Relaxed crystal structures

Zn2Al2S5 (P21), relaxed in HSE06:
{"group": "P2_1", "cell": {"a": 6.544, "b": 6.168, "c": 9.945, "beta": 109.28}, "sites": [["Zn", "2a", 0.0304, 0, 0.389], ["Zn", "2a", 0.2387, 0.9869, 0.8082], ["Al", "2a", 0.1603, 0.5, 0.0005], ["Al", "2a", 0.3709, 0.4977, 0.3968], ["S", "2a", 0.042, 0.6147, 0.4011], ["S", "2a", 0.1626, 0.1313, 0.0037], ["S", "2a", 0.2422, 0.6115, 0.8109], ["S", "2a", 0.3765, 0.1302, 0.4072], ["S", "2a", 0.4263, 0.6206, 0.1986]]}

In3Al5O12 (Ia-3d), relaxed in HSE06:
{"group": "Ia-3d", "cell": {"a": 11.822}, "sites": [["In", "24c", 0.125, 0, 0.25], ["Al", "16a", 0, 0, 0], ["Al", "24d", 0.375, 0, 0.25], ["O", "96h", 0.0283, 0.0518, 0.6501]]}

Cd5Al2Te8 (I-4m2), relaxed in HSE06:
{"group": "I-4m2", "cell": {"a": 9.059, "c": 12.442}, "sites": [["Cd", "2a", 0, 0, 0], ["Cd", "8h", 0.2341, 0.7341, 0.25], ["Al", "4f", 0, 0.5, 0.0079], ["Te", "8i", 0.244, 0, 0.6038], ["Te", "8i", 0.2632, 0, 0.1231]]}

Ca11Al14O32 (C2), relaxed in HSE06:
{"group": "C2", "cell": {"a": 16.981, "b": 11.994, "c": 11.953, "beta": 134.74}, "sites": [["Ca", "2a", 0, 0, 0], ["Ca", "2a", 0, 0.4747, 0], ["Ca", "2b", 0, 0.7279, 0.5], ["Ca", "4c", 0.1126, 0.8638, 0.8611], ["Ca", "4c", 0.134, 0.3559, 0.3885], ["Ca", "4c", 0.2475, 0.1118, 0.6319], ["Ca", "4c", 0.25, 0.61, 0.887], ["Al", "2a", 0, 0.7361, 0], ["Al", "2b", 0, 0.989, 0.5], ["Al", "4c", 0.017, 0.5938, 0.2498], ["Al", "4c", 0.0176, 0.127, 0.2866], ["Al", "4c", 0.1254, 0.3596, 0.8737], ["Al", "4c", 0.2263, 0.8775, 0.2124], ["Al", "4c", 0.2324, 0.8438, 0.7496], ["Al", "4c", 0.249, 0.61, 0.6249], ["O", "4c", 0.0323, 0.2604, 0.7396], ["O", "4c", 0.0436, 0.4657, 0.8493], ["O", "4c", 0.0552, 0.6452, 0.1545], ["O", "4c", 0.0618, 0.0589, 0.4523], ["O", "4c", 0.0643, 0.6786, 0.748], ["O", "4c", 0.0681, 0.0459, 0.884], ["O", "4c", 0.0948, 0.8277, 0.0343], ["O", "4c", 0.1006, 0.8971, 0.6553], ["O", "4c", 0.1473, 0.5538, 0.436], ["O", "4c", 0.15, 0.1629, 0.3617], ["O", "4c", 0.1808, 0.4238, 0.2455], ["O", "4c", 0.1921, 0.0149, 0.2234], ["O", "4c", 0.1928, 0.711, 0.6573], ["O", "4c", 0.2146, 0.4125, 0.8602], ["O", "4c", 0.2176, 0.3058, 0.0661], ["O", "4c", 0.2195, 0.2963, 0.6307]]}

AgAl3As2Te2 (P-4m2), relaxed in HSE06:
{"group": "P-4m2", "cell": {"a": 4.142, "c": 12.425}, "sites": [["Ag", "1a", 0, 0, 0], ["Al", "1d", 0, 0, 0.5], ["Al", "2f", 0.5, 0.5, 0.2782], ["As", "2g", 0, 0.5, 0.389], ["Te", "2g", 0, 0.5, 0.8502]]}

Mg5Al2Te8 (I-4m2), relaxed in HSE06:
{"group": "I-4m2", "cell": {"a": 8.98, "c": 12.341}, "sites": [["Mg", "2a", 0, 0, 0], ["Mg", "8h", 0.2377, 0.7377, 0.25], ["Al", "4f", 0, 0.5, 0.0111], ["Te", "8i", 0.2438, 0, 0.6082], ["Te", "8i", 0.2616, 0, 0.1225]]}

CaAl2O4 (Pnma), relaxed in HSE06:
{"group": "Pnma", "cell": {"a": 8.898, "b": 2.865, "c": 10.301}, "sites": [["Ca", "4c", 0.7578, 0.25, 0.6559], ["Al", "4c", 0.4187, 0.25, 0.1027], ["Al", "4c", 0.4382, 0.25, 0.6108], ["O", "4c", 0.2032, 0.25, 0.1534], ["O", "4c", 0.1142, 0.25, 0.4804], ["O", "4c", 0.5261, 0.25, 0.7846], ["O", "4c", 0.4227, 0.25, 0.4281]]}

CaAl2O4 (P6322), relaxed in HSE06:
{"group": "P6_322", "cell": {"a": 5.042, "c": 8.488}, "sites": [["Ca", "2b", 0, 0, 0.25], ["Al", "4f", "1/3", "2/3", 0.0495], ["O", "2c", "1/3", "2/3", 0.25], ["O", "6g", 0.3273, 0, 0]]}
